Relaxed structures from a DFT study of Bi on C's site in SiC (P63mc)

They can include metastable forms and reference structures, such as a clean host or a free molecule. Learned potentials proposed many of the starting structures, and made any amorphous part.

A periodic cell (BiC47Si48, charge +1), relaxed in r2SCAN:
96
Lattice="0 0 10.0772 9.2335 5.3309 0 0 10.6619 0" pbc="T T T"
Si 4.613 2.664 0.005
Si 0 5.335 0.005
Si 4.62 7.995 0.005
Bi 9.231 5.33 1.801
C 4.606 2.66 1.892
C 1.586 2.753 1.89
C -0.001 5.341 1.892
C 3.077 5.329 1.875
C 6.052 5.331 1.89
C 1.592 7.906 1.89
C 4.625 7.991 1.892
C 7.642 8.088 1.89
C 3.178 10.659 1.89
C 6.154 10.664 1.875
C 7.642 13.239 1.89
Si 3.079 1.778 2.537
Si 4.548 4.432 2.518
Si 1.56 4.503 2.518
Si 3.119 7.055 2.517
Si 6.149 7.11 2.537
Si 4.68 9.762 2.518
Si 7.668 9.836 2.517
Si 6.112 12.386 2.517
Si 9.232 12.434 2.537
Si 7.333 4.235 2.669
Si 9.23 7.519 2.668
Si 1.894 9.565 2.668
C 3.068 1.772 4.427
C 4.598 4.434 4.411
C 1.54 4.462 4.412
C 3.093 7.096 4.411
C 6.163 7.103 4.427
C 4.634 9.765 4.411
C 7.692 9.793 4.411
C 6.139 12.427 4.411
C 9.232 12.449 4.427
C 7.639 4.411 4.497
C 9.232 7.17 4.497
C 1.592 9.742 4.497
Si 0 0 5.024
Si 4.611 2.662 5.045
Si 0 5.338 5.045
Si 4.623 7.993 5.045
Si 1.556 2.701 5.067
Si 3.078 5.331 5.051
Si 6.115 5.329 5.067
Si 1.561 7.963 5.067
Si 7.676 8.032 5.067
Si 3.117 10.659 5.067
Si 6.156 10.662 5.051
Si 7.672 13.294 5.067
C 0 0 6.937
C 1.552 2.695 6.926
C 4.617 2.666 6.93
C 0 5.33 6.93
C 3.078 5.33 6.933
C 6.123 5.328 6.926
C 1.558 7.969 6.926
C 4.616 7.997 6.93
C 7.681 8.026 6.925
C 3.11 10.659 6.926
C 6.155 10.662 6.933
C 7.676 13.301 6.925
Si 1.597 0.922 7.492
Si 7.638 6.253 7.492
Si 0.001 8.819 7.492
Si 0.001 3.559 7.559
Si 3.091 3.563 7.568
Si 6.152 3.552 7.559
Si 1.541 6.204 7.567
Si 4.604 6.226 7.567
Si 3.083 8.882 7.559
Si 6.144 8.894 7.567
Si 7.694 11.535 7.567
Si 4.631 11.557 7.567
C 1.6 0.924 9.358
C 7.635 6.255 9.357
C 0.001 8.816 9.357
Si 0 0 9.53
C 0.001 3.557 9.454
C 3.087 3.56 9.456
C 6.154 3.554 9.455
C 1.541 6.21 9.455
C 4.609 6.225 9.455
C 3.081 8.884 9.454
C 6.148 8.892 9.455
C 7.695 11.541 9.455
C 4.626 11.556 9.455
Si 1.544 2.683 10.065
Si 3.078 5.331 10.075
Si 6.138 5.327 10.065
Si 1.552 7.983 10.065
Si 7.689 8.015 10.065
Si 3.096 10.657 10.065
Si 6.155 10.663 10.075
Si 7.682 13.315 10.065

A periodic cell (BiC47Si48, charge -1), relaxed in r2SCAN:
96
Lattice="0 0 10.0772 9.2335 5.3309 0 0 10.6619 0" pbc="T T T"
Si 1.554 2.674 0.004
Si 4.609 2.662 0.022
Si -0.001 5.342 0.022
Si 3.078 5.331 0.023
Si 6.139 5.342 0.007
Si 1.54 7.978 0.002
Si 4.628 7.99 0.022
Si 7.678 8.006 0.003
Si 3.093 10.671 0.004
Si 6.157 10.662 0.022
Si 7.696 13.309 0.006
C 1.6 2.748 1.885
C 4.61 2.661 1.898
C 3.076 5.33 1.903
C 6.054 5.342 1.891
C 1.573 7.895 1.879
C 4.625 7.988 1.896
C 7.625 8.075 1.881
Bi 0.031 10.667 1.921
C 3.18 10.673 1.883
C 6.154 10.659 1.903
C 9.231 10.672 1.897
C 7.653 13.233 1.89
Si 4.569 4.425 2.526
Si 1.539 4.488 2.53
Si 3.108 7.084 2.528
Si 6.15 7.107 2.512
Si 4.653 9.75 2.531
Si 7.688 9.812 2.526
Si 3.08 12.439 2.511
Si 6.115 12.405 2.526
Si 9.23 12.433 2.512
Si 7.302 4.216 2.67
Si 9.227 7.609 2.683
Si 1.977 9.513 2.684
C 3.072 1.773 4.419
C 4.6 4.438 4.422
C 1.544 4.463 4.426
C 0.004 7.12 4.419
C 3.096 7.09 4.424
C 6.168 7.104 4.419
C 4.638 9.768 4.427
C 7.689 9.797 4.423
C 6.144 12.426 4.422
C 0.002 1.847 4.503
C 7.638 4.41 4.504
C 1.601 9.74 4.503
Si 0.002 0.001 5.018
Si 4.614 2.663 5.043
Si 0.001 5.341 5.043
Si 4.626 7.991 5.043
Si 1.557 2.698 5.069
Si 3.08 5.331 5.06
Si 6.122 5.33 5.068
Si 1.564 7.966 5.069
Si 7.681 8.033 5.069
Si 3.115 10.66 5.069
Si 6.157 10.663 5.06
Si 7.677 13.299 5.067
C 1.551 2.688 6.935
C 4.616 2.665 6.936
C 3.072 5.327 6.943
C 6.122 5.33 6.934
C 9.226 5.326 6.928
C 1.552 7.97 6.935
C 4.614 7.995 6.935
C 7.678 8.021 6.935
C 3.104 10.662 6.935
C 6.15 10.66 6.943
C 9.23 10.659 6.935
C 7.678 13.299 6.933
Si 1.579 0.911 7.509
Si 7.651 6.242 7.51
Si 9.232 14.166 7.51
Si 0 3.556 7.572
Si 3.088 3.562 7.58
Si 6.153 3.552 7.572
Si 1.54 6.203 7.578
Si 4.601 6.224 7.578
Si 3.081 8.884 7.572
Si 6.143 8.894 7.578
Si 7.692 11.534 7.578
Si 4.63 11.555 7.58
C 1.592 0.919 9.373
C 7.648 6.249 9.375
C 0.003 8.829 9.374
C 0.002 3.556 9.465
C 3.091 3.565 9.461
C 6.159 3.556 9.467
C 1.546 6.206 9.459
C 4.605 6.223 9.46
C 3.081 8.885 9.464
C 6.148 8.899 9.459
C 7.693 11.539 9.461
C 4.633 11.557 9.461
Si 0.002 0.001 9.647

A periodic cell (BiC47Si48, atomic moments summing to 0.3 μB), relaxed in r2SCAN:
96
Lattice="0 0 10.0772 9.2335 5.3309 0 0 10.6619 0" pbc="T T T"
Si 4.611 2.663 0.009
Si 3.078 5.331 0.005
Si 4.623 7.992 0.009
Si 6.155 10.663 0.005
Si 9.232 10.67 0.009
C 4.607 2.661 1.889
C 1.594 2.751 1.882
C 3.076 5.329 1.883
C 6.051 5.34 1.884
C 1.582 7.9 1.878
C 4.625 7.99 1.889
C 7.633 8.083 1.881
Bi 0.014 10.664 1.879
C 3.18 10.668 1.88
C 6.152 10.662 1.883
C 9.231 10.671 1.89
C 7.649 13.234 1.884
Si 3.08 1.779 2.518
Si 4.56 4.428 2.517
Si 1.55 4.495 2.519
Si 3.113 7.069 2.517
Si 6.149 7.11 2.518
Si 4.665 9.757 2.52
Si 7.676 9.825 2.517
Si 6.114 12.397 2.517
Si 9.231 12.432 2.518
Si 7.305 4.219 2.668
Si 9.228 7.566 2.67
Si 1.941 9.536 2.671
C 3.068 1.772 4.418
C 4.598 4.436 4.412
C 1.541 4.462 4.415
C 0 7.118 4.418
C 3.094 7.093 4.413
C 6.164 7.104 4.418
C 4.635 9.766 4.415
C 7.69 9.794 4.412
C 6.14 12.426 4.412
C -0.001 1.843 4.495
C 7.638 4.41 4.497
C 1.596 9.74 4.495
Si 0 0 5.016
Si 4.611 2.662 5.038
Si -0.001 5.339 5.039
Si 3.078 5.331 5.049
Si 4.624 7.992 5.039
Si 6.155 10.662 5.049
Si 1.555 2.7 5.064
Si 6.118 5.329 5.063
Si 1.562 7.964 5.063
Si 7.678 8.032 5.063
Si 3.116 10.659 5.064
Si 7.674 13.296 5.062
C 1.552 2.692 6.926
C 4.616 2.666 6.928
C 3.075 5.329 6.932
C 6.123 5.33 6.925
C 9.23 5.329 6.924
C 1.554 7.97 6.925
C 4.615 7.996 6.928
C 7.679 8.024 6.925
C 3.107 10.661 6.926
C 6.153 10.661 6.932
C 9.231 10.661 6.928
C 7.677 13.3 6.925
Si 1.586 0.916 7.496
Si 7.645 6.247 7.496
Si -0.001 8.829 7.496
Si 0 3.558 7.56
Si 3.089 3.563 7.569
Si 6.152 3.552 7.56
Si 1.54 6.204 7.568
Si 4.602 6.225 7.568
Si 3.082 8.883 7.56
Si 6.143 8.894 7.568
Si 7.692 11.535 7.568
Si 4.63 11.556 7.568
C 1.595 0.921 9.36
C 7.642 6.253 9.361
C 0.002 8.823 9.36
C 0.001 3.557 9.455
C 3.088 3.562 9.453
C 6.156 3.555 9.456
C 1.542 6.208 9.452
C 4.607 6.224 9.452
C 3.081 8.885 9.454
C 6.147 8.895 9.452
C 7.693 11.54 9.453
C 4.629 11.556 9.453
Si 0.001 0.001 9.585
Si 1.548 2.678 10.069
Si 6.138 5.335 10.07
Si 1.545 7.981 10.067
Si 7.683 8.011 10.068
Si 3.093 10.664 10.068
Si 7.689 13.312 10.07

A periodic cell (BiC47Si48, charge +3), relaxed in r2SCAN:
96
Lattice="0 0 10.0772 9.2335 5.3309 0 0 10.6619 0" pbc="T T T"
Si 4.615 2.665 0.001
Bi 9.175 5.311 1.73
C 1.594 2.74 1.886
C 4.611 2.663 1.89
C 0.002 5.338 1.89
C 6.057 5.329 1.886
C 3.058 5.359 1.87
C 1.512 8.011 1.878
C 4.623 7.996 1.889
C 7.69 7.975 1.879
C 6.157 10.629 1.869
C 3.151 10.676 1.884
C 7.637 13.234 1.887
Si 4.549 4.44 2.525
Si 1.558 4.513 2.527
Si 3.122 7.087 2.534
Si 4.685 9.752 2.529
Si 7.697 9.817 2.532
Si 6.116 12.377 2.524
Si 3.099 1.795 2.551
Si 6.143 7.089 2.551
Si 9.205 12.433 2.551
Si 0.064 2.193 2.717
Si 1.941 9.604 2.721
Si 7.334 14.886 2.692
C 3.074 1.777 4.431
C 4.597 4.438 4.41
C 1.538 4.458 4.41
C 3.083 7.106 4.41
C 6.157 7.1 4.43
C 4.626 9.766 4.41
C 7.694 9.78 4.41
C 6.14 12.425 4.41
C 9.225 12.444 4.43
C 0.009 1.828 4.501
C 7.64 4.411 4.508
C 1.582 9.758 4.495
Si 1.572 2.703 5.083
Si 4.616 2.666 5.052
Si 3.075 5.331 5.054
Si 6.109 5.328 5.077
Si 9.217 5.326 5.05
Si 1.545 7.955 5.072
Si 4.618 7.995 5.054
Si 7.664 8.025 5.074
Si 3.125 10.677 5.08
Si 6.154 10.66 5.053
Si 9.232 10.664 5.053
Si 7.667 13.287 5.077
C 1.555 2.699 6.93
C 4.617 2.666 6.932
C 3.075 5.334 6.932
C 6.119 5.326 6.929
C 1.556 7.975 6.923
C 4.615 7.997 6.931
C 7.684 8.022 6.926
C 3.112 10.659 6.928
C 6.156 10.657 6.932
C 9.232 10.66 6.931
C 7.671 13.296 6.928
C 0.001 0 6.961
Si 1.613 0.932 7.49
Si 7.624 6.254 7.488
Si 9.227 14.134 7.486
Si 6.149 3.549 7.559
Si 0.003 3.561 7.556
Si 3.095 3.567 7.568
Si 1.539 6.205 7.564
Si 4.6 6.227 7.566
Si 3.085 8.883 7.554
Si 6.143 8.891 7.565
Si 7.692 11.531 7.567
Si 4.636 11.559 7.567
C 1.61 0.93 9.355
C 7.635 6.249 9.36
Si 0.016 10.665 9.443
C 9.229 14.144 9.354
C 0.005 3.558 9.452
C 3.089 3.566 9.458
C 6.154 3.552 9.453
C 1.537 6.219 9.456
C 4.608 6.226 9.454
C 3.083 8.887 9.451
C 6.154 8.883 9.456
C 7.694 11.537 9.455
C 4.631 11.554 9.457
Si 1.549 7.997 10.036
Si 7.701 8.006 10.04
Si 3.101 10.659 10.046
Si 1.549 2.689 10.051
Si 3.076 5.339 10.064
Si 6.132 5.32 10.056
Si 4.622 7.993 10.072
Si 6.159 10.654 10.064
Si 9.232 10.668 10.074
Si 7.673 13.309 10.057

A periodic cell (BiC47Si48, charge +3, atomic moments summing to 1.5 μB), relaxed in r2SCAN:
96
Lattice="0 0 10.0772 9.2335 5.3309 0 0 10.6619 0" pbc="T T T"
Si 4.611 2.663 0.006
Si -0.001 5.338 0.005
Si 4.623 7.993 0.004
Bi 9.196 5.31 1.704
C 1.591 2.746 1.889
C 4.609 2.662 1.894
C 3.068 5.341 1.875
C 6.053 5.331 1.894
C 1.557 7.945 1.888
C 4.621 7.993 1.894
C 7.658 8.041 1.888
C 6.152 10.647 1.875
C 3.161 10.668 1.889
C 9.232 10.668 1.894
C 7.639 13.232 1.895
Si 3.092 1.789 2.545
Si 4.547 4.435 2.527
Si 1.559 4.512 2.526
Si 3.122 7.066 2.53
Si 6.14 7.101 2.548
Si 4.682 9.755 2.526
Si 7.678 9.832 2.53
Si 6.112 12.38 2.526
Si 9.218 12.427 2.549
Si 0.026 2.206 2.672
Si 1.917 9.578 2.675
Si 7.335 14.89 2.665
C 3.073 1.775 4.429
C 4.6 4.436 4.415
C 1.538 4.457 4.413
C 3.086 7.102 4.415
C 6.157 7.102 4.431
C 4.627 9.766 4.412
C 7.692 9.784 4.415
C 6.141 12.428 4.415
C 9.228 12.443 4.432
C 0.003 1.815 4.48
C 7.653 4.418 4.494
C 1.571 9.757 4.479
Si 9.225 5.328 5.04
Si 1.57 2.7 5.065
Si 4.615 2.665 5.051
Si 3.076 5.33 5.054
Si 6.112 5.333 5.069
Si 1.548 7.956 5.064
Si 4.617 7.995 5.052
Si 7.665 8.026 5.064
Si 3.121 10.673 5.065
Si 6.153 10.661 5.054
Si 9.232 10.663 5.052
Si 7.673 13.287 5.069
C 1.552 2.698 6.925
C 4.618 2.666 6.933
C 0 5.33 6.933
C 3.077 5.334 6.933
C 6.124 5.326 6.934
C 1.556 7.976 6.928
C 4.616 7.997 6.933
C 7.685 8.021 6.928
C 3.112 10.658 6.925
C 6.157 10.66 6.933
C 7.674 13.301 6.934
C 0.003 0.001 6.998
Si 1.633 0.943 7.487
Si 7.611 6.265 7.492
Si 9.231 14.12 7.492
Si 6.147 3.549 7.566
Si 0.003 3.564 7.56
Si 3.097 3.569 7.568
Si 1.541 6.2 7.568
Si 4.598 6.229 7.57
Si 3.088 8.882 7.559
Si 6.141 8.896 7.567
Si 7.693 11.528 7.57
Si 4.639 11.559 7.568
Si 0.017 10.67 9.285
C 1.603 0.927 9.38
C 7.647 6.246 9.401
C 9.232 14.159 9.401
C 0.003 3.56 9.454
C 3.088 3.563 9.456
C 6.153 3.552 9.459
C 1.54 6.214 9.456
C 4.61 6.225 9.456
C 3.084 8.885 9.454
C 6.152 8.888 9.456
C 7.695 11.54 9.457
C 4.628 11.555 9.457
Si 1.547 2.7 10.062
Si 3.078 5.335 10.072
Si 6.122 5.316 10.072
Si 1.565 7.981 10.059
Si 7.694 8.027 10.06
Si 3.109 10.652 10.06
Si 6.156 10.659 10.072
Si 7.664 13.305 10.073

A periodic cell (BiC47Si48, charge +2, atomic moments summing to 0.7 μB), relaxed in r2SCAN:
96
Lattice="0 0 10.0772 9.2335 5.3309 0 0 10.6619 0" pbc="T T T"
Si 4.613 2.664 0.003
Si -0.001 5.336 0.001
Si 4.622 7.993 0
Bi 9.213 5.328 1.765
C 1.59 2.75 1.889
C 4.606 2.66 1.891
C 0 5.341 1.892
C 3.069 5.344 1.873
C 6.055 5.329 1.89
C 1.559 7.952 1.885
C 4.625 7.992 1.891
C 7.665 8.041 1.886
C 6.154 10.647 1.873
C 3.164 10.666 1.887
C 7.638 13.235 1.89
Si 3.087 1.787 2.544
Si 4.548 4.435 2.523
Si 1.559 4.51 2.523
Si 3.121 7.071 2.526
Si 6.148 7.1 2.544
Si 4.682 9.756 2.524
Si 7.682 9.827 2.526
Si 6.112 12.381 2.522
Si 9.218 12.434 2.544
Si 0.032 2.196 2.694
Si 1.919 9.583 2.693
Si 7.325 14.884 2.685
C 3.07 1.775 4.429
C 4.596 4.436 4.412
C 1.538 4.461 4.412
C 3.088 7.101 4.411
C 6.161 7.101 4.429
C 4.63 9.765 4.412
C 7.692 9.788 4.412
C 6.138 12.425 4.412
C 9.228 12.447 4.428
C 0.004 1.836 4.499
C 7.638 4.409 4.503
C 1.587 9.75 4.492
Si 4.612 2.664 5.049
Si 9.224 5.33 5.033
Si 4.621 7.993 5.049
Si 9.232 10.668 5.049
Si 1.564 2.704 5.075
Si 3.076 5.332 5.053
Si 6.111 5.329 5.072
Si 1.553 7.958 5.068
Si 7.67 8.03 5.07
Si 3.121 10.669 5.072
Si 6.154 10.661 5.053
Si 7.668 13.289 5.072
C 0 -0.001 6.943
C 1.553 2.697 6.928
C 4.617 2.666 6.931
C -0.001 5.33 6.931
C 3.077 5.333 6.933
C 6.122 5.327 6.928
C 1.557 7.973 6.922
C 4.616 7.997 6.931
C 7.683 8.024 6.926
C 3.11 10.659 6.925
C 6.155 10.66 6.933
C 7.673 13.299 6.927
Si 1.603 0.926 7.489
Si 7.633 6.252 7.489
Si 9.23 14.143 7.487
Si 0.002 3.561 7.558
Si 3.093 3.565 7.568
Si 6.15 3.55 7.56
Si 1.54 6.205 7.565
Si 4.603 6.227 7.567
Si 3.084 8.882 7.556
Si 6.144 8.892 7.566
Si 7.693 11.533 7.567
Si 4.633 11.558 7.566
C 1.605 0.927 9.354
C 7.638 6.252 9.358
C -0.001 8.813 9.353
C 0.003 3.558 9.453
C 3.088 3.562 9.457
C 6.154 3.552 9.455
C 1.54 6.214 9.455
C 4.609 6.224 9.455
C 3.083 8.885 9.452
C 6.152 8.887 9.456
Si 0.01 10.661 9.487
C 7.694 11.54 9.455
C 4.628 11.554 9.456
Si 1.546 2.686 10.058
Si 3.077 5.335 10.07
Si 6.136 5.323 10.062
Si 1.551 7.989 10.05
Si 7.696 8.01 10.053
Si 3.097 10.658 10.055
Si 6.157 10.658 10.07
Si 7.678 13.312 10.062

A periodic cell (BiC47Si48, charge +1), relaxed in r2SCAN:
96
Lattice="0 0 10.0772 9.2335 5.3309 0 0 10.6619 0" pbc="T T T"
Si 0.002 5.324 0.002
Si 3.096 5.342 0.007
Si 6.162 5.334 0.002
Si 1.542 7.975 0.007
Si 4.599 8.006 0.006
Si 3.073 10.665 0.002
Si 6.139 10.674 0.007
Si 4.637 13.337 0.007
Si 7.695 13.306 0.006
C 1.593 2.696 1.79
C 7.64 8.027 1.788
C 0 10.598 1.788
C 4.63 2.674 1.887
C 0 5.319 1.896
C 3.092 5.337 1.887
C 6.165 5.336 1.897
C 1.539 7.979 1.887
C 4.604 8.005 1.887
C 3.069 10.667 1.896
C 6.141 10.669 1.887
C 7.696 13.311 1.887
Si 9.232 7.106 2.04
Si 3.094 1.788 2.502
Si 1.557 4.45 2.503
Si 4.625 4.446 2.519
Si -0.001 7.096 2.519
Si 3.077 7.106 2.517
Si 6.138 7.119 2.502
Si 1.536 9.752 2.503
Si 4.607 9.778 2.519
Si 7.675 9.781 2.503
Si 6.155 12.438 2.517
Si 7.696 15.083 2.503
Bi 0.001 1.777 4.396
C 4.63 4.449 4.413
C 1.599 4.526 4.41
C 0 7.092 4.412
C 3.079 7.106 4.403
C 6.053 7.119 4.41
C 1.584 9.676 4.411
C 4.604 9.781 4.412
C 7.633 9.859 4.411
C 3.182 12.447 4.411
C 6.156 12.44 4.403
C 7.653 15.01 4.41
Si 0.001 5.33 5.042
Si 6.157 5.331 5.042
Si 3.127 5.381 5.038
Si 1.56 7.928 5.038
Si 4.551 8.013 5.038
Si 3.078 10.661 5.042
Si 6.108 10.713 5.038
Si 4.686 13.343 5.038
Si 7.676 13.261 5.038
Si 1.913 2.88 5.194
Si 7.324 8.212 5.194
Si 0.003 10.232 5.194
C 0.001 5.328 6.923
C 3.097 5.341 6.926
C 6.159 5.332 6.922
C 1.541 7.974 6.927
C 4.599 8.006 6.927
C 3.076 10.663 6.923
C 6.138 10.673 6.927
C 4.637 13.337 6.926
C 7.695 13.306 6.927
C 1.599 2.699 7.014
C 7.636 8.03 7.014
C 0.001 10.593 7.013
Si 0.002 3.57 7.561
Si 3.139 3.588 7.604
Si 1.55 6.205 7.564
Si 4.626 6.233 7.564
Si 7.682 6.211 7.56
Si 0.003 8.817 7.604
Si 3.064 8.884 7.564
Si 6.099 8.919 7.605
Si 1.555 11.542 7.561
Si 7.688 11.537 7.564
Si 4.611 11.565 7.564
Si 6.174 14.215 7.564
C 0.002 3.556 9.44
C 7.696 6.219 9.44
C 1.542 11.55 9.44
C 3.13 3.583 9.456
C 1.548 6.204 9.457
C 4.629 6.233 9.457
C 0.003 8.827 9.456
C 3.064 8.888 9.457
C 6.108 8.915 9.456
C 7.691 11.535 9.457
C 4.609 11.564 9.457
C 6.175 14.218 9.457
Si 1.585 2.691 10.005
Si 7.651 8.022 10.005
Si 0.001 10.61 10.005

A periodic cell (BiC47Si48, charge -1), relaxed in r2SCAN:
96
Lattice="0 0 10.0772 9.2335 5.3309 0 0 10.6619 0" pbc="T T T"
Si 0.005 5.325 0.007
Si 3.097 5.343 0.014
Si 6.162 5.333 0.006
Si 1.54 7.98 0.01
Si 4.605 8.011 0.008
Si 3.074 10.668 0.007
Si 6.142 10.669 0.009
Si 4.637 13.337 0.014
Si 7.701 13.308 0.009
C 1.593 2.696 1.807
C 7.646 8.027 1.799
C 0.003 10.603 1.801
C 4.631 2.673 1.897
C 0.005 5.323 1.894
C 3.093 5.339 1.897
C 6.162 5.333 1.894
C 1.541 7.983 1.894
C 4.606 8.006 1.892
C 3.073 10.67 1.893
C 6.145 10.669 1.892
C 7.697 13.312 1.893
Si 0.003 1.777 2.122
Si 3.092 1.785 2.518
Si 4.626 4.447 2.533
Si 1.554 4.451 2.519
Si 0.002 7.095 2.532
Si 3.079 7.11 2.541
Si 6.141 7.116 2.515
Si 1.542 9.758 2.514
Si 4.606 9.781 2.531
Si 7.683 9.783 2.514
Si 6.158 12.437 2.54
Si 7.695 15.087 2.516
C 4.628 4.448 4.423
C 1.59 4.527 4.417
C 0.004 7.086 4.415
C 3.077 7.112 4.424
C 6.046 7.1 4.403
C 1.605 9.69 4.404
C 4.596 9.789 4.414
C 7.657 9.873 4.401
C 3.176 12.44 4.416
C 6.157 12.433 4.424
C 7.636 15.012 4.406
Bi 9.157 7.076 4.512
Si 0 5.331 5.045
Si 6.156 5.33 5.043
Si 3.077 10.662 5.046
Si 3.123 5.374 5.052
Si 1.544 7.952 5.057
Si 4.575 8.027 5.062
Si 6.12 10.682 5.059
Si 4.676 13.343 5.052
Si 7.696 13.272 5.06
Si 1.908 2.878 5.204
Si 7.218 8.273 5.247
Si 0.002 10.133 5.239
C 0.001 5.326 6.934
C 3.095 5.342 6.938
C 6.164 5.335 6.931
C 1.553 7.967 6.942
C 4.585 8 6.947
C 3.075 10.665 6.934
C 6.137 10.692 6.944
C 4.635 13.336 6.938
C 7.685 13.301 6.944
C 1.596 2.699 7.026
C 7.652 8.025 7.041
C 0.004 10.607 7.039
Si 1.542 0.892 7.568
Si 0.006 3.554 7.569
Si 3.133 3.585 7.588
Si 1.558 6.208 7.573
Si 4.62 6.241 7.567
Si 7.699 6.221 7.575
Si 0.004 8.819 7.567
Si 3.067 8.874 7.571
Si 6.1 8.921 7.561
Si 7.681 11.546 7.57
Si 4.617 11.571 7.574
Si 6.177 14.207 7.567
C 0.006 8.831 9.449
C 6.112 8.916 9.445
C 0.007 3.559 9.453
C 3.131 3.584 9.459
C 1.549 6.206 9.466
C 4.629 6.234 9.463
C 7.691 6.216 9.457
C 3.066 8.892 9.466
C 7.695 11.536 9.466
C 1.546 11.553 9.451
C 4.61 11.564 9.467
C 6.175 14.217 9.463
Si 1.582 2.69 10.022
Si 7.655 8.022 10.014
Si 0.003 10.614 10.015

A periodic cell (BiC47Si48, atomic moments summing to 0.3 μB), relaxed in r2SCAN:
96
Lattice="0 0 10.0772 9.2335 5.3309 0 0 10.6619 0" pbc="T T T"
Si 3.096 5.341 0.004
Si 1.54 7.977 0.003
Si 4.602 8.008 0.003
Si 6.141 10.671 0.003
Si 4.635 13.337 0.004
Si 7.698 13.308 0.003
C 1.592 2.695 1.796
C 7.644 8.026 1.792
C 0.002 10.602 1.792
C 4.631 2.673 1.886
C 0.002 5.321 1.889
C 3.093 5.338 1.886
C 6.165 5.335 1.89
C 1.54 7.98 1.885
C 4.604 8.005 1.885
C 3.071 10.668 1.889
C 6.143 10.669 1.885
C 7.697 13.311 1.885
Si 0 1.776 2.092
Si 3.093 1.786 2.504
Si 4.626 4.447 2.52
Si 1.555 4.45 2.504
Si 0.001 7.096 2.519
Si 3.078 7.108 2.525
Si 6.14 7.118 2.503
Si 1.54 9.754 2.503
Si 4.607 9.779 2.519
Si 7.679 9.782 2.503
Si 6.156 12.438 2.524
Si 7.696 15.085 2.503
C 4.628 4.448 4.411
C 1.591 4.527 4.405
C 0.002 7.09 4.409
C 3.078 7.108 4.409
C 6.053 7.11 4.401
C 1.595 9.684 4.401
C 4.603 9.783 4.409
C 7.645 9.865 4.401
C 3.179 12.44 4.405
C 6.157 12.438 4.409
C 7.646 15.014 4.402
Bi 9.217 7.099 4.452
Si 0.001 5.33 5.037
Si 6.157 5.331 5.036
Si 3.123 5.375 5.039
Si 1.553 7.94 5.04
Si 4.563 8.017 5.043
Si 3.078 10.661 5.037
Si 6.114 10.7 5.041
Si 4.678 13.343 5.039
Si 7.686 13.268 5.042
Si 1.909 2.878 5.193
Si 7.286 8.235 5.21
Si 0.004 10.191 5.208
C 0.002 5.327 6.921
C 3.095 5.342 6.926
C 6.16 5.332 6.92
C 1.546 7.971 6.927
C 4.594 8.003 6.929
C 3.076 10.664 6.922
C 6.138 10.68 6.928
C 4.636 13.335 6.926
C 7.69 13.303 6.929
C 1.594 2.697 7.017
C 7.644 8.027 7.022
C 0.002 10.601 7.021
Si 0.004 3.562 7.561
Si 3.134 3.585 7.589
Si 1.553 6.207 7.563
Si 4.623 6.237 7.56
Si 7.69 6.215 7.563
Si 0.003 8.819 7.582
Si 3.065 8.88 7.562
Si 6.101 8.918 7.581
Si 1.549 11.548 7.561
Si 7.685 11.54 7.562
Si 4.614 11.567 7.563
Si 6.175 14.211 7.56
C 0.004 3.557 9.443
C 7.693 6.217 9.445
C 0.004 8.83 9.447
C 6.111 8.914 9.447
C 1.544 11.55 9.443
C 3.129 3.583 9.452
C 1.548 6.205 9.456
C 4.629 6.233 9.455
C 3.065 8.888 9.456
C 7.691 11.536 9.456
C 4.61 11.564 9.456
C 6.175 14.217 9.455
Si 1.583 2.69 10.01
Si 7.654 8.021 10.007
Si 0.002 10.612 10.007
Si 0.003 5.325 10.076
Si 6.162 5.333 10.076
Si 3.074 10.666 10.075

A periodic cell (BiC47Si48, charge +3), relaxed in r2SCAN:
96
Lattice="0 0 10.0772 9.2335 5.3309 0 0 10.6619 0" pbc="T T T"
Si 3.101 5.346 0.006
Si 6.161 5.332 0.002
Si 1.547 7.979 0.005
Si 4.602 8.003 0.003
Si 6.146 10.676 0.003
Si 4.642 13.337 0.005
Si 7.694 13.308 0.004
C 1.601 2.701 1.783
C 7.643 8.022 1.786
C 9.231 15.931 1.786
C 0.006 5.322 1.894
C 3.096 5.343 1.887
C 6.166 5.335 1.897
C 1.538 7.989 1.89
C 4.609 8.006 1.885
C 3.074 10.669 1.893
C 6.15 10.662 1.889
C 4.637 13.334 1.887
C 7.699 13.312 1.885
Si 0.011 1.78 1.998
Si 3.101 1.79 2.489
Si 4.626 4.446 2.512
Si 1.564 4.456 2.491
Si 0.001 7.099 2.51
Si 3.08 7.114 2.503
Si 6.14 7.115 2.488
Si 1.535 9.768 2.476
Si 4.61 9.777 2.509
Si 7.69 9.771 2.476
Si 6.161 12.434 2.503
Si 7.693 15.082 2.49
Bi 0.008 1.779 4.373
C 4.623 4.446 4.407
C 1.599 4.528 4.405
C 3.066 7.139 4.395
C 6.063 7.102 4.405
C 1.528 9.787 4.4
C 4.598 9.776 4.409
C 7.702 9.755 4.4
C 3.17 12.449 4.405
C 6.168 12.406 4.394
C 9.226 12.422 4.409
C 7.636 15.013 4.405
Si 3.118 5.388 5.043
Si 7.67 13.242 5.049
Si 4.679 13.335 5.044
Si 0.022 5.326 5.055
Si 6.132 5.313 5.056
Si 1.527 7.94 5.054
Si 4.533 8.022 5.051
Si 3.079 10.683 5.055
Si 6.096 10.683 5.055
Si 1.921 2.897 5.217
Si 9.163 15.519 5.248
Si 7.245 8.185 5.253
C 0.006 5.331 6.924
C 3.097 5.348 6.924
C 6.154 5.328 6.926
C 1.54 7.988 6.926
C 4.604 8.006 6.927
C 3.08 10.665 6.924
C 6.15 10.664 6.926
C 4.641 13.334 6.923
C 7.696 13.307 6.927
C 1.605 2.703 7.02
C 7.656 8.013 7.011
C 9.229 15.943 7.013
Si 0.016 3.577 7.57
Si 3.147 3.593 7.609
Si 1.553 6.207 7.57
Si 4.623 6.231 7.572
Si 7.666 6.199 7.582
Si -0.001 8.807 7.616
Si 3.066 8.89 7.571
Si 6.09 8.921 7.616
Si 1.566 11.549 7.569
Si 7.695 11.536 7.572
Si 4.613 11.566 7.569
Si 6.17 14.212 7.572
C 0.006 3.557 9.441
C 7.694 6.217 9.445
C 1.545 11.552 9.44
C 3.137 3.587 9.456
C 1.55 6.21 9.457
C 4.632 6.233 9.457
C 0.004 8.833 9.456
C 3.068 8.889 9.456
C 6.117 8.911 9.456
C 7.695 11.537 9.456
C 4.615 11.562 9.456
C 6.177 14.219 9.457
Si 1.594 2.696 9.997
Si 7.658 8.019 9.997
Si 0.002 10.614 9.997
Si 0.006 5.328 10.075
Si 3.079 10.666 10.074
